Relaxed structures: Fm-3m RbCl(110) on Fd-3m Si(110)

2 cells of RbCl(110) on 3 of Si(110), with [001] along [1-1-2]; the film is strained by +1.5% and +1.5% in the plane and −1.1% along its normal. The learned potential PET-MAD placed the film on the substrate, for up to three pairs of terminations. DFT then relaxed up to 6 Å on each side of the interface, with the rest of the substrate held and the rest of the film rigid, and the same atoms of each slab alone.

The interface (16 Cl, 6 H, 16 Rb and 72 Si atoms), relaxed in r2SCAN+rVV10:
110
Lattice="3.8403 5.431 0 -7.6806 5.431 0 0 0 53.76" pbc="T T F"
H 0.008 2.223 6.61
H -5.749 4.58 6.61
H -1.909 4.58 6.61
H 1.932 4.58 6.61
H -3.832 7.654 6.61
H 0.008 7.654 6.61
Si 0.008 1.355 7.827
Si -5.753 5.451 7.826
Si -1.913 5.451 7.826
Si 1.927 5.451 7.826
Si -3.832 6.786 7.827
Si 0.008 6.786 7.827
Si -3.835 2.723 9.726
Si 0.006 2.723 9.726
Si -5.754 4.077 9.725
Si -1.914 4.077 9.725
Si 1.927 4.077 9.725
Si -3.835 8.154 9.726
Si 0.004 1.359 11.639
Si -5.758 5.435 11.64
Si -1.918 5.435 11.64
Si 1.922 5.435 11.64
Si -3.836 6.79 11.639
Si 0.004 6.79 11.639
Si -3.84 2.716 13.553
Si 0 2.716 13.553
Si -5.76 4.073 13.553
Si -1.92 4.073 13.553
Si 1.92 4.073 13.553
Si -3.84 8.146 13.553
Si 0 1.358 15.474
Si -5.76 5.431 15.474
Si -1.92 5.431 15.474
Si 1.92 5.431 15.474
Si -3.84 6.789 15.474
Si 0 6.789 15.474
Si -3.84 2.716 17.394
Si 0 2.716 17.394
Si -5.76 4.073 17.394
Si -1.92 4.073 17.394
Si 1.92 4.073 17.394
Si -3.84 8.146 17.394
Si 0 1.358 19.314
Si -5.76 5.431 19.314
Si -1.92 5.431 19.314
Si 1.92 5.431 19.314
Si -3.84 6.789 19.314
Si 0 6.789 19.314
Si -3.84 2.716 21.234
Si 0 2.716 21.234
Si -5.76 4.073 21.234
Si -1.92 4.073 21.234
Si 1.92 4.073 21.234
Si -3.84 8.146 21.234
Si 0 1.358 23.154
Si -5.76 5.431 23.154
Si -1.92 5.431 23.154
Si 1.92 5.431 23.154
Si -3.84 6.789 23.154
Si 0 6.789 23.154
Si 0.006 2.703 25.086
Si -5.744 4.068 25.074
Si -1.904 4.065 25.073
Si 1.907 4.081 25.078
Si 0.016 8.133 25.091
Si -3.839 8.175 25.068
Si -3.753 6.634 26.885
Si -0.019 1.352 27.04
Si -1.833 5.343 27.031
Si -5.756 5.457 26.988
Si 1.89 5.482 26.964
Si -0.018 6.849 27.059
Si -3.84 8.443 28.249
Si -1.707 9.33 28.732
Si -0.137 2.91 28.794
Si 1.939 4.06 28.814
Si -2.022 4.255 29.114
Si 0.128 7.962 29.143
Cl -5.649 4.916 30.746
Cl -0.26 1.94 30.834
Rb -3.108 7.157 31.205
Rb 0.798 5.229 31.496
Rb -3.069 3.457 32.973
Rb -6.884 6.123 33.536
Cl -4.963 8.844 33.472
Cl -1.233 6.193 33.612
Cl -1.165 2.076 35.717
Cl -5.006 4.792 35.717
Rb 0.755 4.792 35.717
Rb -3.086 7.507 35.717
Rb -3.086 3.434 38.009
Rb -6.926 6.149 38.009
Cl -1.165 6.149 38.009
Cl -5.006 8.865 38.009
Cl -1.165 2.076 40.3
Cl -5.006 4.792 40.3
Rb 0.755 4.792 40.3
Rb -3.086 7.507 40.3
Rb -3.086 3.434 42.591
Rb -6.926 6.149 42.591
Cl -1.165 6.149 42.591
Cl -5.006 8.865 42.591
Cl -1.164 2.084 44.942
Cl -5.004 4.799 44.942
Rb 0.762 4.797 44.921
Rb -3.078 7.513 44.921
Rb -3.088 3.438 47.088
Cl -1.162 6.149 47.108
Rb -6.929 6.153 47.088
Cl -5.002 8.865 47.108

The strained slab of Fm-3m RbCl(110) alone (16 Cl and 16 Rb atoms), relaxed in r2SCAN+rVV10:
32
Lattice="3.8403 5.431 0 -7.6806 5.431 0 0 0 30.24" pbc="T T F"
Cl -1.069 2.066 7.167
Cl -4.92 4.779 7.159
Rb 0.846 4.784 7.2
Rb -3.004 7.5 7.189
Rb -2.989 3.421 9.346
Cl -1.077 6.143 9.341
Rb -6.834 6.134 9.353
Cl -4.915 8.858 9.351
Cl -1.076 2.057 11.69
Cl -4.916 4.772 11.69
Rb 0.844 4.772 11.69
Rb -2.996 7.488 11.69
Rb -2.996 3.415 13.981
Rb -6.836 6.13 13.981
Cl -1.076 6.13 13.981
Cl -4.916 8.846 13.981
Cl -1.076 2.057 16.272
Cl -4.916 4.772 16.272
Rb 0.844 4.772 16.272
Rb -2.996 7.488 16.272
Rb -2.996 3.415 18.564
Rb -6.836 6.13 18.564
Cl -1.076 6.13 18.564
Cl -4.916 8.846 18.564
Cl -1.075 2.065 20.914
Cl -4.915 4.78 20.914
Rb 0.852 4.778 20.893
Rb -2.989 7.494 20.893
Rb -2.999 3.419 23.061
Rb -6.839 6.134 23.061
Cl -1.072 6.13 23.081
Cl -4.913 8.846 23.081
